Relaxed structures: Bi2SbS2

Biaxial strain was applied to Bi2SbS2 in the (001) plane. Positive strain is tensile. Indices refer to the conventional cell of the ordered crystal (C2/m). The atoms and the rest of the lattice relaxed, so that the only stress is the imposed one.

Bi2SbS2 (C2/m), relaxed in HSE06 (VASP):
{"group": "C2/m", "cell": {"a": 11.626, "b": 4.177, "c": 12.896, "beta": 113.68}, "sites": [["Bi", "4i", 0.1013, 0, 0.4001], ["Bi", "4i", 0.2308, 0.5, 0.1794], ["S", "4i", 0.0441, 0.5, 0.2451], ["S", "4i", 0.1721, 0.5, 0.575], ["Sb", "4i", 0.1232, 0, 0.0063]]}

Bi2SbS2 (C2/m), +1.5% biaxial strain in the (001) plane, relaxed in HSE06 (VASP):
{"group": "C2/m", "cell": {"a": 11.809, "b": 4.24, "c": 12.809, "beta": 114.36}, "sites": [["Bi", "4i", 0.1034, 0, 0.3994], ["Bi", "4i", 0.2294, 0.5, 0.179], ["S", "4i", 0.0461, 0.5, 0.2445], ["S", "4i", 0.1733, 0.5, 0.5747], ["Sb", "4i", 0.1215, 0, 0.0054]]}

Bi2SbS2 (C2/m), +1.5% biaxial strain in the (001) plane, relaxed in PBEsol (GPAW):
{"group": "C2/m", "cell": {"a": 11.459, "b": 4.211, "c": 12.437, "beta": 115.11}, "sites": [["Bi", "4i", 0.0935, 0, 0.3989], ["Bi", "4i", 0.2373, 0.5, 0.1859], ["S", "4i", 0.0342, 0.5, 0.2376], ["S", "4i", 0.1739, 0.5, 0.5804], ["Sb", "4i", 0.1242, 0, 0.0032]]}

Bi2SbS2 (C2/m), +1.5% biaxial strain in the (001) plane, relaxed in r2SCAN (VASP):
{"group": "C2/m", "cell": {"a": 11.805, "b": 4.261, "c": 12.9, "beta": 114.11}, "sites": [["Bi", "4i", 0.1026, 0, 0.4004], ["Bi", "4i", 0.2298, 0.5, 0.1796], ["S", "4i", 0.0452, 0.5, 0.2456], ["S", "4i", 0.1727, 0.5, 0.5746], ["Sb", "4i", 0.1224, 0, 0.0067]]}

Bi2SbS2 (C2/m), +3% biaxial strain in the (001) plane, relaxed in HSE06 (VASP):
{"group": "C2/m", "cell": {"a": 11.982, "b": 4.302, "c": 12.729, "beta": 115.02}, "sites": [["Bi", "4i", 0.1055, 0, 0.3987], ["Bi", "4i", 0.2279, 0.5, 0.1787], ["S", "4i", 0.048, 0.5, 0.244], ["S", "4i", 0.1743, 0.5, 0.5743], ["Sb", "4i", 0.1198, 0, 0.0045]]}

Bi2SbS2 (C2/m), +3% biaxial strain in the (001) plane, relaxed in PBEsol (GPAW):
{"group": "C2/m", "cell": {"a": 11.627, "b": 4.273, "c": 12.362, "beta": 115.97}, "sites": [["Bi", "4i", 0.0958, 0, 0.3975], ["Bi", "4i", 0.2366, 0.5, 0.1853], ["S", "4i", 0.0366, 0.5, 0.2361], ["S", "4i", 0.1744, 0.5, 0.5793], ["Sb", "4i", 0.1226, 0, 0.0023]]}

Bi2SbS2 (C2/m), +3% biaxial strain in the (001) plane, relaxed in r2SCAN (VASP):
{"group": "C2/m", "cell": {"a": 11.978, "b": 4.324, "c": 12.812, "beta": 114.77}, "sites": [["Bi", "4i", 0.1045, 0, 0.3998], ["Bi", "4i", 0.2284, 0.5, 0.1794], ["S", "4i", 0.047, 0.5, 0.2451], ["S", "4i", 0.1739, 0.5, 0.5744], ["Sb", "4i", 0.1207, 0, 0.0059]]}

Bi2SbS2 (C2/m), +4.5% biaxial strain in the (001) plane, relaxed in HSE06 (VASP):
{"group": "C2/m", "cell": {"a": 12.156, "b": 4.365, "c": 12.658, "beta": 115.67}, "sites": [["Bi", "4i", 0.1074, 0, 0.3982], ["Bi", "4i", 0.2262, 0.5, 0.1782], ["S", "4i", 0.0499, 0.5, 0.2437], ["S", "4i", 0.1753, 0.5, 0.5739], ["Sb", "4i", 0.118, 0, 0.0037]]}

Bi2SbS2 (C2/m), +4.5% biaxial strain in the (001) plane, relaxed in PBEsol (GPAW):
{"group": "C2/m", "cell": {"a": 11.796, "b": 4.335, "c": 12.287, "beta": 116.77}, "sites": [["Bi", "4i", 0.0979, 0, 0.3962], ["Bi", "4i", 0.2357, 0.5, 0.1848], ["S", "4i", 0.039, 0.5, 0.2349], ["S", "4i", 0.175, 0.5, 0.5783], ["Sb", "4i", 0.121, 0, 0.0013]]}

Bi2SbS2 (C2/m), +4.5% biaxial strain in the (001) plane, relaxed in r2SCAN (VASP):
{"group": "C2/m", "cell": {"a": 12.151, "b": 4.387, "c": 12.733, "beta": 115.45}, "sites": [["Bi", "4i", 0.1065, 0, 0.3991], ["Bi", "4i", 0.2267, 0.5, 0.179], ["S", "4i", 0.0487, 0.5, 0.2446], ["S", "4i", 0.1749, 0.5, 0.5741], ["Sb", "4i", 0.119, 0, 0.005]]}

Bi2SbS2 (C2/m), +4.5% biaxial strain in the (001) plane, other dimensions held, relaxed in HSE06 (VASP):
{"group": "C2/m", "cell": {"a": 12.158, "b": 4.365, "c": 12.989, "beta": 114.67}, "sites": [["Bi", "4i", 0.1102, 0, 0.3998], ["Bi", "4i", 0.2234, 0.5, 0.1762], ["S", "4i", 0.0532, 0.5, 0.2484], ["S", "4i", 0.1723, 0.5, 0.5699], ["Sb", "4i", 0.1191, 0, 0.0066]]}

Bi2SbS2 (C2/m), +4.5% biaxial strain in the (001) plane, other dimensions held, relaxed in PBEsol (GPAW):
{"group": "C2/m", "cell": {"a": 11.797, "b": 4.335, "c": 12.619, "beta": 115.23}, "sites": [["Bi", "4i", 0.1015, 0, 0.3987], ["Bi", "4i", 0.2317, 0.5, 0.1817], ["S", "4i", 0.0422, 0.5, 0.2414], ["S", "4i", 0.1725, 0.5, 0.5758], ["Sb", "4i", 0.1221, 0, 0.0043]]}

Bi2SbS2 (C2/m), +4.5% biaxial strain in the (001) plane, other dimensions held, relaxed in r2SCAN (VASP):
{"group": "C2/m", "cell": {"a": 12.154, "b": 4.387, "c": 13.096, "beta": 114.41}, "sites": [["Bi", "4i", 0.1093, 0, 0.4008], ["Bi", "4i", 0.2236, 0.5, 0.1771], ["S", "4i", 0.0521, 0.5, 0.2495], ["S", "4i", 0.1718, 0.5, 0.5699], ["Sb", "4i", 0.1202, 0, 0.0081]]}
